Relaxed structures from a DFT study of an O vacancy holding one H in amorphous InGaZnO4 of low density (5.53 g/cm³)

They can include metastable forms and reference structures, such as a clean host or a free molecule. Learned potentials proposed many of the starting structures, and made any amorphous part.

A periodic cell (Ga24HIn24O95Zn24, charge +1), relaxed in r2SCAN:
168
Lattice="13.19 0 0 0 13.19 0 0 0 13.19" pbc="T T T"
O 5.951 11.122 0.038
Zn 8.382 7.684 0.136
In 8.016 4.763 0.16
O 11.31 11.731 0.328
O 5.644 0.919 0.371
In 11.38 4.711 0.35
Zn 12.822 7.748 0.38
Ga 3.126 7.209 0.473
O 0.339 0.756 0.555
O 9.652 8.987 0.636
Ga 5.737 9.404 0.607
Zn 9.4 12.591 0.611
O 9.892 1.278 0.703
O 4.412 3.83 0.674
O 4.594 8.039 1.182
O 7.36 3.06 1.324
Zn 11.738 1.227 1.437
O 7.653 6.433 1.533
O 0.684 11.203 1.613
Zn 1.387 4.483 1.739
O 9.759 4.687 1.688
O 2.369 6.25 1.819
O 3.359 12.674 1.848
Zn 1.456 13.015 1.948
O 12.725 4.749 2.007
Ga 12.075 11.325 1.959
O 8.729 11.603 2.091
In 6.441 1.298 2.227
O 13.134 7.884 2.235
O 6.695 9.196 2.271
In 9.182 2.713 2.421
Ga 4.201 3.833 2.487
In 5.964 7.095 2.638
In 9.041 9.605 2.553
O 11.643 12.854 2.938
O 11.238 2.453 2.971
O 2.501 3.668 3.082
Ga 1.39 7.141 3.102
O 11.167 10.207 3.101
O 5.298 5.153 3.155
O 5.029 2.382 3.346
In 9.183 5.968 3.328
O 6.025 12.733 3.343
O 8.18 1.189 3.379
O 9.818 7.902 3.447
Ga 4.258 12.339 3.377
O 0.962 0.844 3.538
Ga 11.975 4.075 3.532
Zn 11.723 8.35 3.495
Ga 6.066 9.94 3.898
In 8.096 12.411 3.892
Zn 12.292 1.121 4.083
O 8.416 4.004 4.121
O 4.395 10.687 4.102
O 2.261 8.34 4.208
Ga 6.659 4.594 4.32
O 10.933 5.272 4.414
O 7.221 6.42 4.352
H 3.531 0.28 4.457
O 0.927 5.94 4.514
O 7.725 10.379 4.515
Zn 11.127 11.621 4.501
O 5.398 8.342 4.615
Zn 1.619 4.135 4.699
O 13.034 3.312 4.93
Ga 1.997 0.884 4.962
Zn 3.612 9.219 5.225
O 12.516 8.074 5.294
In 4.737 2.187 5.354
O 9.459 12.075 5.491
Zn 12.167 6.149 5.607
Zn 1.271 7.587 5.643
O 2.543 2.528 5.83
O 5.917 3.784 5.783
Ga 6.527 7.436 5.793
O 11.715 1.087 5.91
O 12.148 11.02 5.965
Zn 9.097 3.753 6.086
O 1.728 12.866 6.29
Ga 12.262 2.753 6.543
O 7.969 8.282 6.548
In 8.403 10.421 6.703
O 8.186 5.334 6.834
In 10.048 0.31 6.942
O 4.805 0.838 6.857
O 8.742 1.96 6.92
In 11.88 9.135 6.918
O 5.458 6.608 6.997
O 10.84 3.73 7.148
O 10.786 6.785 7.13
O 3.433 9.651 7.139
O 6.53 11.146 7.249
In 0.033 12.07 7.332
Zn 6.347 4.916 7.353
O 13.109 5.325 7.355
Ga 8.942 6.921 7.393
O 1.383 7.6 7.493
Ga 2.021 2.854 7.667
O 10.068 9.598 7.786
In 3.194 12.963 7.772
O 0.294 2.294 7.898
Ga 11.396 5.259 8.032
O 2.478 4.524 8.119
Ga 2.024 9.161 8.2
O 0.281 10.04 8.151
Zn 5.118 10.232 8.246
Zn 6.908 12.686 8.225
O 8.883 12.32 8.297
Zn 5.146 2.02 8.445
Ga 1.362 5.991 8.4
O 11.642 13.064 8.408
Zn 4.95 7.353 8.71
O 3.12 1.771 8.773
O 5.5 3.886 8.815
In 8.271 2.262 8.909
O 1.341 12.691 8.993
O 4.038 11.662 9.083
O 6.593 1.06 9.169
O 8.927 7.281 9.209
O 3.205 6.705 9.395
O 5.822 8.907 9.396
O 8.239 4.208 9.52
Zn 3.876 4.851 9.498
Ga 9.99 8.88 9.516
In 13.047 0.948 9.578
O 11.228 5.235 9.849
O 11.715 8.142 9.86
O 5.955 6.243 10.073
O 1.948 9.151 10.081
In 10.072 12.504 10.075
O 0.795 6.375 10.2
O 9.416 1.318 10.285
Ga 6.595 4.575 10.257
In 13.001 9.817 10.319
O 11.08 10.678 10.328
Zn 9.425 5.329 10.613
In 7.253 7.84 10.556
In 2.641 11.674 10.617
Ga 2.92 1.842 10.658
Ga 12.211 6.551 10.679
O 1.087 1.975 10.941
Ga 2.276 7.361 10.905
O 8.845 9.334 10.889
O 3.673 3.489 10.974
O 11.73 0.52 11.173
O 0.694 11.448 11.445
O 3.435 0.314 11.467
O 6.637 3.947 11.936
O 8.357 6.378 11.885
In 10.311 2.059 11.961
O 9.018 11.853 11.998
Zn 7.538 10.637 12.088
O 9.759 4.063 12.212
O 3.268 6.133 12.158
In 10.476 10.114 12.315
Zn 12.694 12.626 12.439
Ga 3.253 4.33 12.546
O 12.061 6.361 12.499
O 6.866 8.751 12.512
O 12.56 9.319 12.462
O 3.205 10.895 12.507
Ga 0.583 2.299 12.689
O 1.849 8.168 12.705
O 12.057 2.829 12.949
Zn 5.823 2.678 12.987
In 1.334 10.2 13.116
O 1.649 3.686 13.183
In 4.388 12.528 13.164

A periodic cell (Ga24HIn24O95Zn24, charge +1), relaxed in HSE06:
168
Lattice="13.19 0 0 0 13.19 0 0 0 13.19" pbc="T T T"
O 1.653 3.674 0.006
O 5.934 11.099 0.022
Zn 8.408 7.674 0.115
In 8.014 4.754 0.16
O 11.316 11.716 0.325
O 5.665 0.904 0.383
In 11.376 4.7 0.355
Zn 12.722 7.77 0.407
Ga 3.138 7.215 0.469
O 0.333 0.758 0.552
O 9.688 8.977 0.614
Ga 5.763 9.383 0.599
Zn 9.408 12.575 0.609
O 9.901 1.266 0.702
O 4.404 3.804 0.679
O 4.628 8.013 1.167
O 7.37 3.056 1.329
Zn 11.735 1.215 1.445
O 7.668 6.423 1.521
O 0.688 11.196 1.585
Zn 1.389 4.515 1.732
O 9.76 4.677 1.692
O 2.344 6.296 1.816
O 3.371 12.679 1.848
Zn 1.46 13.01 1.945
O 12.718 4.736 1.997
Ga 12.087 11.32 1.952
O 8.732 11.587 2.099
In 6.44 1.307 2.236
O 13.102 7.892 2.244
O 6.713 9.179 2.262
In 9.182 2.711 2.426
Ga 4.205 3.828 2.49
In 9.063 9.599 2.516
In 5.985 7.076 2.618
O 11.67 12.854 2.93
O 11.236 2.459 2.969
O 2.507 3.712 3.085
O 5.322 5.142 3.132
Ga 1.371 7.172 3.104
O 11.169 10.217 3.101
O 8.191 1.168 3.348
O 5.016 2.372 3.349
In 9.182 5.963 3.314
O 9.801 7.9 3.416
Ga 4.271 12.333 3.369
O 6.026 12.759 3.363
Ga 11.969 4.085 3.527
Zn 11.706 8.358 3.517
O 0.978 0.834 3.55
Ga 6.069 9.912 3.882
In 8.085 12.401 3.885
Zn 12.304 1.138 4.077
O 8.415 3.997 4.122
O 4.409 10.676 4.07
O 2.217 8.364 4.23
Ga 6.667 4.591 4.318
O 7.222 6.413 4.339
O 10.928 5.291 4.387
H 3.544 0.272 4.475
O 0.9 5.959 4.499
O 7.7 10.388 4.522
Zn 11.119 11.643 4.489
O 5.395 8.324 4.593
Zn 1.6 4.156 4.688
O 13.022 3.322 4.929
Ga 2.007 0.877 4.972
Zn 3.603 9.227 5.211
O 12.475 8.092 5.332
In 4.723 2.192 5.35
O 9.442 12.071 5.489
Zn 12.098 6.169 5.638
Zn 1.231 7.566 5.651
O 2.54 2.525 5.831
O 5.891 3.787 5.762
Ga 6.514 7.422 5.777
O 11.701 1.096 5.897
O 12.157 11.088 5.965
Zn 9.081 3.739 6.115
O 1.744 12.872 6.308
Ga 12.258 2.748 6.538
O 7.962 8.261 6.523
In 8.385 10.386 6.671
O 8.145 5.313 6.836
In 10.059 0.298 6.936
O 4.786 0.861 6.854
In 11.881 9.229 6.897
O 8.763 1.946 6.956
O 5.446 6.622 6.994
O 10.741 6.729 7.138
O 3.436 9.655 7.136
O 10.848 3.726 7.151
Zn 6.298 4.914 7.343
O 6.567 11.129 7.299
In 0.054 12.096 7.346
O 13.095 5.352 7.376
Ga 8.913 6.893 7.384
O 1.426 7.593 7.494
Ga 2.021 2.857 7.665
O 10.062 9.596 7.764
In 3.201 12.982 7.784
O 0.295 2.301 7.892
O 2.455 4.526 8.131
Ga 11.389 5.243 8.054
O 0.283 10.055 8.133
Ga 2.028 9.165 8.191
Zn 5.116 10.234 8.266
O 8.929 12.351 8.323
Zn 6.967 12.671 8.265
Ga 1.351 5.999 8.413
O 11.668 13.089 8.399
Zn 5.158 2.016 8.451
Zn 4.955 7.346 8.73
O 3.12 1.781 8.777
O 5.49 3.888 8.828
In 8.29 2.233 8.935
O 1.346 12.72 9
O 4.012 11.666 9.082
O 6.604 1.059 9.173
O 8.902 7.294 9.184
O 3.211 6.698 9.423
O 5.823 8.904 9.416
O 8.238 4.172 9.534
Zn 3.855 4.837 9.509
Ga 9.985 8.853 9.489
In 13.054 0.967 9.577
O 11.227 5.242 9.867
O 11.707 8.148 9.873
O 5.986 6.24 10.069
O 1.924 9.146 10.062
In 10.104 12.515 10.082
O 0.789 6.388 10.21
O 9.419 1.308 10.324
Ga 6.6 4.567 10.259
In 13.004 9.814 10.309
O 11.107 10.701 10.33
In 7.265 7.837 10.55
Zn 9.427 5.277 10.635
In 2.639 11.711 10.624
Ga 2.916 1.847 10.659
Ga 12.208 6.559 10.692
O 1.09 1.972 10.948
Ga 2.275 7.37 10.909
O 8.872 9.323 10.876
O 3.666 3.484 10.987
O 11.747 0.531 11.165
O 0.698 11.439 11.432
O 3.453 0.329 11.466
O 6.637 3.947 11.941
O 8.365 6.36 11.88
In 10.319 2.049 11.979
O 9.026 11.838 11.994
Zn 7.533 10.64 12.071
O 9.754 4.039 12.238
O 3.253 6.118 12.177
In 10.481 10.115 12.288
Zn 12.697 12.618 12.43
O 12.03 6.359 12.509
O 6.895 8.751 12.502
O 12.573 9.316 12.452
O 3.191 10.938 12.5
Ga 3.25 4.322 12.557
Ga 0.579 2.3 12.693
O 1.917 8.204 12.678
O 12.059 2.84 12.93
Zn 5.828 2.671 12.995
In 1.341 10.197 13.092
In 4.398 12.53 13.167

A periodic cell (Ga24HIn24O95Zn24, net moment 1 μB), relaxed in r2SCAN:
168
Lattice="13.19 0 0 0 13.19 0 0 0 13.19" pbc="T T T"
O 1.643 3.683 0.061
In 8.047 4.697 0.138
Zn 8.554 7.63 0.091
O 11.308 11.716 0.337
O 5.706 0.867 0.356
In 11.401 4.686 0.372
Ga 3.134 7.182 0.47
O 0.36 0.728 0.582
Zn 12.09 7.936 0.554
O 10.009 8.788 0.623
Ga 5.803 9.347 0.56
Zn 9.404 12.591 0.586
O 9.904 1.255 0.714
O 4.436 3.752 0.687
O 4.652 7.995 1.138
O 7.372 3.01 1.3
Zn 11.743 1.209 1.49
O 7.763 6.382 1.485
O 0.672 11.12 1.584
O 9.778 4.622 1.707
Zn 1.378 4.531 1.795
O 2.307 6.322 1.831
O 3.473 12.593 1.774
Zn 1.545 12.893 1.839
O 12.705 4.741 2.038
Ga 12.086 11.336 1.979
O 8.702 11.496 1.974
O 12.99 7.917 2.239
O 6.827 9.051 2.19
In 6.358 1.272 2.266
In 9.17 2.673 2.431
Ga 4.185 3.799 2.489
In 6.026 6.995 2.478
In 9.132 9.536 2.501
O 11.608 12.862 2.94
O 11.236 2.401 3.018
O 2.494 3.695 3.107
O 5.27 5.165 3.089
Ga 1.286 7.21 3.081
O 11.156 10.22 3.13
Ga 4.414 11.796 3.103
O 8.147 1.131 3.331
In 9.164 5.917 3.337
O 5.113 2.468 3.392
O 9.83 7.841 3.443
O 6.027 12.609 3.373
O 1.023 0.333 3.584
Ga 11.962 4.034 3.554
Zn 11.71 8.378 3.615
Ga 6.194 9.952 3.719
In 8.156 12.354 3.803
Zn 12.515 1.084 4.109
O 8.329 4.045 4.114
O 2.215 8.358 4.211
Ga 6.556 4.604 4.347
O 7.06 6.513 4.334
O 10.897 5.215 4.448
O 7.843 10.316 4.419
O 3.246 11.329 4.422
H 3.519 0.751 4.487
O 0.856 5.962 4.484
Zn 11.142 11.683 4.516
O 5.287 8.733 4.742
Ga 2.289 12.926 4.704
Zn 1.644 4.176 4.78
O 13.05 3.255 4.898
Zn 3.435 9.488 5.213
In 4.416 2.261 5.356
O 12.521 8.079 5.359
O 9.438 12.098 5.47
Zn 12.137 6.15 5.602
Zn 1.308 7.529 5.665
O 5.781 3.803 5.779
Ga 6.396 7.594 5.756
O 11.739 1.059 5.889
O 12.142 11.059 5.973
O 2.638 3.131 6.078
Zn 9.089 3.798 6.096
O 1.714 12.838 6.41
Ga 12.286 2.724 6.529
O 7.915 8.319 6.508
In 8.373 10.448 6.664
O 8.101 5.343 6.8
In 10.039 0.349 6.903
O 4.775 0.919 6.891
O 8.751 2.003 6.904
In 11.865 9.185 6.926
O 5.396 6.719 6.989
O 10.864 3.734 7.134
O 10.709 6.765 7.108
O 3.424 9.712 7.174
O 6.513 11.193 7.206
Zn 6.219 4.975 7.285
Ga 8.863 6.928 7.343
O 13.092 5.405 7.365
In 0.008 12.113 7.37
O 1.428 7.62 7.515
Ga 2 3.02 7.777
O 10.037 9.645 7.753
In 3.196 13.067 7.833
O 0.276 2.353 7.936
Ga 11.375 5.275 8.029
O 0.254 10.061 8.138
Zn 6.859 12.769 8.146
Ga 2.02 9.211 8.203
Zn 5.111 10.294 8.255
O 8.854 12.387 8.263
Zn 5.131 2.131 8.398
O 11.62 13.132 8.415
Ga 1.263 6.072 8.503
O 2.269 4.564 8.653
Zn 4.963 7.447 8.729
O 3.093 1.841 8.811
O 5.449 3.985 8.823
In 8.27 2.279 8.895
O 6.57 1.126 9.137
O 4.046 11.718 9.108
O 1.311 12.728 9.052
O 8.867 7.339 9.151
O 5.882 8.984 9.419
O 8.248 4.232 9.497
O 3.248 6.864 9.477
Ga 9.953 8.895 9.462
In 13.054 1.016 9.591
Zn 3.878 4.979 9.681
O 11.667 8.184 9.817
O 11.255 5.289 9.855
In 10.076 12.552 10.017
O 5.934 6.27 10.109
O 1.934 9.288 10.071
Ga 6.602 4.597 10.235
O 9.401 1.343 10.296
O 0.748 6.572 10.275
In 12.979 9.848 10.285
O 11.075 10.736 10.275
Zn 9.466 5.263 10.625
In 7.273 7.83 10.558
In 2.598 11.675 10.602
Ga 2.93 1.877 10.675
Ga 12.156 6.646 10.744
Ga 2.295 7.484 10.93
O 8.883 9.337 10.903
O 1.095 2.002 10.988
O 3.76 3.463 11.057
O 11.732 0.538 11.178
O 3.422 0.325 11.456
O 0.651 11.448 11.463
O 8.393 6.342 11.85
O 6.669 3.92 11.905
In 10.331 2.029 11.979
Zn 7.545 10.641 12.015
O 9.027 11.857 11.97
O 9.788 4.025 12.213
O 3.271 6.075 12.191
In 10.486 10.162 12.252
O 12.541 9.285 12.404
Zn 12.689 12.637 12.446
O 11.844 6.427 12.54
O 7.014 8.708 12.546
O 3.173 10.921 12.486
Ga 3.254 4.291 12.601
O 2.046 8.251 12.639
Ga 0.602 2.286 12.74
Zn 5.854 2.643 12.966
O 12.069 2.798 12.999
In 1.301 10.143 13.073
O 5.96 11.054 13.142
In 4.423 12.514 13.063

A periodic cell (Ga24HIn24O95Zn24, net moment 1 μB), relaxed in HSE06:
168
Lattice="13.19 0 0 0 13.19 0 0 0 13.19" pbc="T T T"
O 1.648 3.675 0.07
In 8.047 4.685 0.132
Zn 8.569 7.624 0.069
O 11.313 11.703 0.332
O 5.723 0.854 0.369
In 11.399 4.682 0.374
Ga 3.139 7.192 0.475
Zn 12.106 7.94 0.548
O 0.35 0.736 0.578
O 10.006 8.805 0.607
Ga 5.823 9.335 0.555
Zn 9.409 12.574 0.58
O 9.912 1.243 0.713
O 4.427 3.727 0.684
O 4.68 7.975 1.124
O 7.384 3.004 1.301
Zn 11.739 1.194 1.499
O 7.782 6.367 1.469
O 0.674 11.12 1.555
O 9.784 4.607 1.707
Zn 1.382 4.562 1.786
O 2.293 6.363 1.838
O 3.475 12.586 1.76
Zn 1.541 12.895 1.841
O 12.703 4.722 2.027
Ga 12.094 11.329 1.97
O 8.716 11.495 1.996
O 12.978 7.915 2.25
O 6.836 9.036 2.185
In 6.358 1.274 2.273
In 9.17 2.668 2.431
In 6.052 6.97 2.441
Ga 4.191 3.787 2.483
In 9.148 9.539 2.482
O 11.638 12.857 2.937
O 11.233 2.403 3.013
O 5.303 5.143 3.049
O 2.503 3.736 3.103
Ga 1.278 7.231 3.099
O 11.161 10.225 3.13
Ga 4.411 11.819 3.101
O 8.149 1.123 3.318
In 9.176 5.908 3.316
O 5.077 2.433 3.382
O 9.814 7.838 3.413
O 6.033 12.605 3.364
Ga 11.961 4.036 3.547
O 1.038 0.336 3.592
Zn 11.696 8.374 3.618
Ga 6.2 9.933 3.709
In 8.145 12.354 3.805
Zn 12.528 1.096 4.112
O 8.33 4.058 4.109
O 2.18 8.376 4.245
Ga 6.564 4.621 4.344
O 7.035 6.523 4.318
O 10.903 5.231 4.417
O 7.835 10.323 4.419
O 3.249 11.333 4.41
H 3.534 0.736 4.486
O 0.839 5.975 4.485
Zn 11.135 11.697 4.506
Ga 2.293 12.92 4.714
Zn 1.635 4.186 4.771
O 5.285 8.757 4.759
O 13.04 3.256 4.895
Zn 3.429 9.497 5.222
In 4.399 2.271 5.349
O 12.477 8.094 5.388
O 9.426 12.093 5.472
Zn 12.078 6.167 5.63
O 5.755 3.813 5.747
Zn 1.269 7.512 5.683
Ga 6.373 7.59 5.747
O 11.725 1.069 5.882
O 12.152 11.122 5.979
O 2.633 3.139 6.073
Zn 9.068 3.783 6.125
O 1.731 12.83 6.421
Ga 12.282 2.721 6.526
O 7.907 8.295 6.485
In 8.362 10.404 6.628
O 8.059 5.322 6.797
In 10.052 0.337 6.904
O 4.752 0.945 6.883
O 8.769 1.987 6.94
In 11.873 9.272 6.906
O 5.384 6.729 6.991
O 10.868 3.727 7.133
O 10.662 6.705 7.11
O 3.42 9.711 7.19
Zn 6.17 4.971 7.272
Ga 8.832 6.898 7.331
O 6.557 11.173 7.253
O 13.069 5.427 7.384
In 0.031 12.135 7.39
O 1.444 7.614 7.528
O 10.035 9.636 7.735
Ga 2 3.027 7.772
In 3.202 13.087 7.837
O 0.278 2.362 7.93
Ga 11.361 5.258 8.046
O 0.256 10.078 8.134
Ga 2.018 9.207 8.21
Zn 6.924 12.749 8.184
Zn 5.11 10.299 8.276
O 8.901 12.423 8.296
Zn 5.143 2.123 8.403
O 11.648 13.154 8.411
Ga 1.244 6.075 8.514
O 2.258 4.574 8.636
O 3.091 1.853 8.813
O 5.442 3.983 8.83
Zn 4.965 7.44 8.75
In 8.286 2.246 8.925
O 6.579 1.12 9.139
O 8.839 7.343 9.125
O 4.024 11.729 9.104
O 1.32 12.76 9.058
Ga 9.945 8.86 9.436
O 5.88 8.981 9.438
O 8.245 4.195 9.506
O 3.254 6.858 9.507
In 13.063 1.038 9.591
Zn 3.86 4.968 9.681
O 11.657 8.188 9.836
O 11.248 5.292 9.868
In 10.111 12.566 10.029
O 5.96 6.266 10.106
O 1.904 9.27 10.069
Ga 6.604 4.588 10.233
O 9.401 1.332 10.338
O 0.741 6.567 10.286
In 12.978 9.846 10.284
O 11.103 10.762 10.288
Zn 9.461 5.22 10.638
In 7.279 7.825 10.553
In 2.599 11.719 10.607
Ga 2.928 1.884 10.675
Ga 12.15 6.645 10.753
Ga 2.286 7.485 10.937
O 8.908 9.323 10.886
O 1.1 1.999 10.997
O 3.743 3.47 11.06
O 11.749 0.556 11.17
O 0.659 11.448 11.448
O 3.446 0.343 11.455
O 8.397 6.329 11.842
O 6.67 3.918 11.906
In 10.341 2.026 11.997
Zn 7.542 10.636 11.998
O 9.033 11.836 11.97
O 9.783 4.01 12.232
O 3.252 6.069 12.217
In 10.493 10.157 12.232
O 12.556 9.289 12.399
Zn 12.689 12.634 12.437
O 11.841 6.419 12.548
O 7.029 8.709 12.533
O 3.165 10.956 12.469
Ga 3.25 4.287 12.608
O 2.079 8.274 12.638
Ga 0.597 2.293 12.742
Zn 5.862 2.636 12.975
O 12.071 2.819 12.971
In 1.313 10.155 13.049
O 5.947 11.037 13.128
In 4.435 12.517 13.063

A periodic cell (Ga24HIn24O95Zn24, charge -1), relaxed in r2SCAN:
168
Lattice="13.19 0 0 0 13.19 0 0 0 13.19" pbc="T T T"
O 1.667 3.668 0.072
In 8.05 4.711 0.142
Zn 8.521 7.633 0.128
O 5.677 0.898 0.398
In 11.409 4.698 0.381
O 11.309 11.706 0.352
Ga 3.15 7.191 0.464
O 0.383 0.714 0.589
Zn 12.046 7.954 0.553
O 10 8.793 0.623
Ga 5.819 9.348 0.568
Zn 9.397 12.587 0.644
O 9.945 1.246 0.707
O 4.454 3.797 0.706
O 4.658 8.002 1.134
O 7.391 3.026 1.291
Zn 11.771 1.183 1.502
O 7.734 6.359 1.493
O 0.674 11.104 1.583
O 9.793 4.627 1.724
Zn 1.374 4.53 1.793
O 2.296 6.327 1.815
O 3.518 12.551 1.841
Zn 1.598 12.855 1.851
Ga 12.092 11.319 1.992
O 8.647 11.501 2.008
O 12.709 4.758 2.05
O 6.891 8.99 2.145
O 12.974 7.921 2.229
In 6.359 1.337 2.302
In 9.205 2.664 2.415
Ga 4.162 3.884 2.498
In 6.023 7.024 2.547
In 9.088 9.537 2.525
O 11.622 12.853 2.941
O 11.279 2.397 3.012
O 2.481 3.672 3.106
Ga 1.275 7.216 3.068
O 11.134 10.215 3.132
Ga 4.547 11.708 3.143
O 8.224 1.085 3.238
O 5.168 5.264 3.166
O 5.269 2.702 3.447
In 9.126 5.893 3.366
O 9.816 7.824 3.434
O 1.033 0.327 3.572
Ga 11.969 4.036 3.565
Zn 11.684 8.365 3.603
Ga 6.067 9.916 3.608
O 5.919 12.916 3.577
In 7.973 12.347 3.831
Zn 12.536 1.071 4.112
O 8.318 3.969 4.103
O 2.187 8.383 4.194
Ga 6.497 4.45 4.278
O 7.123 6.39 4.338
H 3.463 0.88 4.445
O 7.737 10.278 4.394
O 10.885 5.199 4.464
O 0.855 5.969 4.478
O 3.273 11.381 4.478
Zn 11.052 11.699 4.49
O 5.293 8.53 4.597
Ga 2.317 12.938 4.691
Zn 1.651 4.181 4.79
O 13.058 3.26 4.915
Zn 3.469 9.496 5.146
In 4.433 2.233 5.353
O 12.507 8.091 5.353
O 9.356 12.082 5.455
Zn 12.12 6.162 5.607
Zn 1.299 7.543 5.653
Ga 6.405 7.503 5.703
O 5.811 3.754 5.824
O 11.739 1.048 5.886
O 12.086 11.112 5.961
O 2.668 3.164 6.091
Zn 9.082 3.772 6.072
O 1.7 12.926 6.399
Ga 12.287 2.711 6.536
O 7.906 8.262 6.473
In 8.323 10.379 6.575
O 8.136 5.303 6.846
In 10.034 0.314 6.889
O 4.779 0.902 6.902
O 8.762 1.985 6.894
In 11.85 9.231 6.898
O 5.416 6.684 6.988
O 10.867 3.718 7.147
O 10.711 6.755 7.108
O 3.443 9.689 7.133
O 6.529 11.179 7.227
Zn 6.247 4.949 7.284
Ga 8.866 6.907 7.347
In 0.01 12.146 7.337
O 13.092 5.41 7.364
O 1.442 7.618 7.503
O 10.008 9.652 7.72
Ga 2.01 3.02 7.779
In 3.192 13.062 7.826
O 0.286 2.348 7.938
Ga 11.374 5.265 8.028
O 0.262 10.08 8.098
Ga 2.031 9.22 8.172
Zn 5.108 10.28 8.244
Zn 6.883 12.76 8.155
O 8.866 12.44 8.303
Zn 5.144 2.126 8.391
O 11.633 13.141 8.415
Ga 1.264 6.075 8.498
O 2.254 4.558 8.679
Zn 4.981 7.428 8.714
O 3.1 1.838 8.817
O 5.45 3.978 8.835
In 8.293 2.267 8.885
O 1.319 12.719 9.048
O 6.584 1.127 9.136
O 8.869 7.355 9.145
O 4.031 11.696 9.093
Ga 9.946 8.919 9.441
O 5.878 8.973 9.412
O 8.259 4.213 9.521
O 3.258 6.859 9.472
In 13.071 1.008 9.595
Zn 3.881 4.972 9.681
O 11.663 8.201 9.8
O 11.256 5.3 9.856
O 1.932 9.291 10.043
In 10.087 12.573 10.035
O 5.951 6.268 10.107
Ga 6.607 4.59 10.236
O 9.421 1.366 10.313
O 0.745 6.588 10.265
In 12.982 9.862 10.261
O 11.077 10.746 10.266
Zn 9.471 5.261 10.638
In 7.28 7.836 10.558
In 2.611 11.682 10.612
Ga 2.949 1.869 10.682
Ga 12.152 6.667 10.738
Ga 2.3 7.49 10.916
O 8.879 9.365 10.881
O 1.113 1.99 10.996
O 3.77 3.459 11.068
O 11.752 0.537 11.186
O 3.446 0.321 11.468
O 0.652 11.448 11.457
O 6.662 3.936 11.915
O 8.409 6.357 11.855
In 10.358 2.04 11.99
Zn 7.548 10.656 12.014
O 9.037 11.869 11.996
O 9.798 4.033 12.229
O 3.27 6.075 12.186
In 10.478 10.167 12.249
O 12.536 9.284 12.388
O 11.849 6.434 12.535
O 7.016 8.717 12.527
O 3.162 10.931 12.499
Zn 12.692 12.628 12.462
Ga 3.268 4.296 12.606
O 2.058 8.254 12.624
Ga 0.621 2.273 12.748
Zn 5.865 2.652 12.979
O 12.097 2.821 12.988
In 1.294 10.134 13.067
O 5.963 11.056 13.13
In 4.418 12.512 13.122
